Relaxed surfaces of Li2HgSiSe4 (I-42m)

Miller indices refer to the conventional cell with roughly a = 5.8 Å, c = 11.5 Å. A slab's termination, or an adsorbate's site, needn't be the most stable one. Unless it was free, the lattice is the bulk crystal's, which may come from another functional.

A (101) slab (6 Hg, 12 Li, 24 Se and 6 Si atoms), relaxed in r2SCAN:
48
Lattice="5.771 0 0 0 12.8908 0 0 0 29.6211" pbc="T T F"
Se 4.793 4.375 7.738
Se 1.871 10.915 7.753
Li 2.459 4.784 8.199
Hg 0.005 12.473 8.188
Li 0.25 9.02 8.56
Se 1.343 6.907 9.027
Se 3.846 0.78 9.126
Si 5.732 5.165 9.563
Si 2.892 11.639 9.723
Se 1.347 3.356 10.069
Se 4.218 9.852 10.159
Li 2.899 7.683 10.804
Li 5.695 1.504 10.929
Se 4.545 5.891 11.403
Se 1.482 12.301 11.369
Hg 2.863 3.941 12.113
Hg 0.013 10.21 12.429
Se 1.693 8.274 12.999
Se 4.476 1.909 13.076
Li 2.822 0.048 13.467
Li 0.038 6.397 13.502
Se 1.314 4.383 14.341
Se 4.08 10.896 14.323
Si 0.006 2.594 14.803
Si 2.892 8.991 14.818
Se 1.194 0.69 15.298
Se 4.199 7.202 15.28
Li 2.924 5.188 16.119
Li 5.707 11.538 16.154
Se 1.59 9.676 16.546
Se 4.579 3.311 16.622
Hg 2.898 1.375 17.192
Hg 5.748 7.645 17.508
Se 1.659 5.695 18.218
Se 4.367 12.176 18.252
Li 2.81 10.081 18.692
Li 0.013 3.903 18.817
Se 1.333 1.733 19.462
Se 4.232 8.229 19.552
Si 0.006 12.838 19.898
Si 2.846 6.42 20.058
Se 0.961 10.806 20.495
Se 4.228 4.678 20.594
Li 3.135 2.565 21.061
Li 5.344 6.801 21.422
Hg 2.89 12.003 21.434
Se 4.756 0.67 21.868
Se 1.907 7.211 21.883

A (101) slab (6 Hg, 12 Li, 24 Se and 6 Si atoms), relaxed in r2SCAN with the first 20 atoms held:
48
Lattice="7.0618 0 0 -2.3457 10.5345 0 0 0 28.8051" pbc="T T F"
Hg 4.704 1.056 11.414
Hg 0 6.323 11.414
Se 2.216 0.39 12.23
Se 4.574 5.657 12.23
Li 1.173 2.636 12.704
Li 3.531 7.904 12.704
Se 5.864 2.316 13.504
Se 1.161 7.583 13.504
Si 4.704 4.217 13.995
Si 0 9.484 13.995
Se 2.513 3.816 14.486
Se 4.871 9.084 14.486
Li 5.877 0.531 15.285
Li 1.173 5.798 15.285
Se 5.864 5.079 15.759
Se 1.161 10.346 15.759
Hg 2.346 2.111 16.575
Hg 4.704 7.379 16.575
Se -0.142 1.445 17.391
Se 2.216 6.713 17.391
Se -0.276 4.376 6.826
Se 3.924 10.338 7.261
Li -0.437 6.708 7.679
Li 3.832 0.705 7.858
Se 4.162 6.779 8.332
Se 0.809 1.17 8.352
Se 0.913 8.73 8.588
Si -0.33 3.25 8.662
Si 3.178 8.691 8.843
Se 4.585 2.692 9.312
Li 3.437 4.915 9.876
Li -0.842 9.856 10.108
Se 0.999 4.084 10.416
Se 3.846 9.453 10.862
Li 1.03 8.956 17.825
Li 5.926 3.719 17.916
Se 3.498 3.331 18.649
Se -1.326 8.636 18.711
Si 2.228 5.175 19.117
Si 0.004 0.12 19.238
Se 2.382 10.402 19.551
Se 0.168 4.725 19.8
Li -1.37 6.598 20.162
Li 3.054 1.744 20.582
Hg 2.745 8.207 20.589
Se 3.382 5.881 21.048
Se 0.869 0.742 21.145
Hg 5.311 2.709 21.986

A (103) slab (4 Hg, 8 Li, 16 Se and 4 Si atoms), relaxed in r2SCAN with the first 14 atoms held:
32
Lattice="5.771 0 0 -2.8855 10.3996 0 0 0 28.016" pbc="T T F"
Se 4.51 2.933 11.351
Li 2.885 4.791 11.867
Se -1.624 6.952 12.182
Si 2.885 8.79 12.667
Se 1.261 0.228 13.152
Li 0 2.389 13.467
Se 1.624 4.248 13.983
Hg 0 6.388 14.266
Se 1.624 8.528 14.549
Li 0 10.387 15.066
Se 4.147 2.149 15.38
Si 2.885 3.986 15.865
Se 4.147 5.824 16.35
Li 2.885 7.985 16.665
Se 4.815 3.113 7.525
Li 2.555 3.562 8.216
Li 4.782 0.756 8.691
Se 1.442 1.366 9.047
Si 0.069 3.217 9.505
Se 1.341 5.057 9.813
Li 0.173 7.134 10.48
Se 1.735 9.082 10.701
Hg 2.901 0.724 11.138
Se -1.303 9.901 17.197
Hg -0.026 1.752 17.522
Se 1.824 3.651 17.849
Li 0.109 5.388 18.059
Se 1.108 7.719 18.503
Si 0.042 9.757 19.024
Se 4.333 0.987 19.603
Hg 2.929 8.429 20.033
Se -0.878 9.414 21.092

A (001) slab (3 Hg, 6 Li, 12 Se and 3 Si atoms), relaxed in r2SCAN:
24
Lattice="5.771 0 0 0 5.771 0 0 0 31.4303" pbc="T T F"
Li 0 2.885 7.913
Se 1.81 1.473 8.509
Se 3.961 4.298 8.509
Hg 0 0 9.935
Si 2.885 2.885 9.947
Se 4.181 1.655 11.374
Se 1.589 4.116 11.374
Li 2.885 0 12.795
Li 0 2.885 12.874
Se 1.269 1.254 14.294
Se 4.502 4.517 14.294
Si 0 0 15.715
Hg 2.885 2.885 15.715
Se 4.502 1.254 17.136
Se 1.269 4.517 17.136
Li 2.885 0 18.636
Li 0 2.885 18.557
Se 1.589 1.655 20.056
Se 4.181 4.116 20.056
Hg 0 0 21.496
Si 2.885 2.885 21.483
Se 3.961 1.473 22.921
Se 1.81 4.298 22.921
Li 0 2.885 23.518

A (112) slab (4 Hg, 8 Li, 16 Se and 4 Si atoms), relaxed in r2SCAN with the first 12 atoms held:
32
Lattice="7.0618 0 0 0 8.1614 0 0 0 27.2302" pbc="T T F"
Hg 2.346 0 12.678
Li 5.877 2.04 12.678
Si 2.346 4.081 12.678
Li 5.877 6.121 12.678
Se 0.155 4.081 13.311
Se 3.506 2.297 13.499
Se 3.506 5.864 13.499
Se 6.919 0 13.731
Si 7.049 0 16.008
Li 3.519 2.04 16.008
Hg 7.049 4.081 16.008
Li 3.519 6.121 16.008
Se 4.638 0 7.017
Si 4.753 0 9.132
Li 1.331 1.956 9.341
Li 1.331 6.205 9.341
Se 2.629 0 10.046
Hg 4.918 4.081 9.967
Se 6.012 1.749 10.144
Se 6.012 6.412 10.144
Se 2.266 4.081 10.379
Se 4.858 0 16.607
Se 1.146 1.772 16.868
Se 1.146 6.39 16.868
Se 4.57 4.081 17.056
Hg 5.194 0 19.264
Li 0.853 2.381 19.287
Li 0.853 5.78 19.287
Si 4.509 4.081 19.353
Se 2.416 4.081 20.114
Se 5.634 2.308 20.362
Se 5.634 5.853 20.362
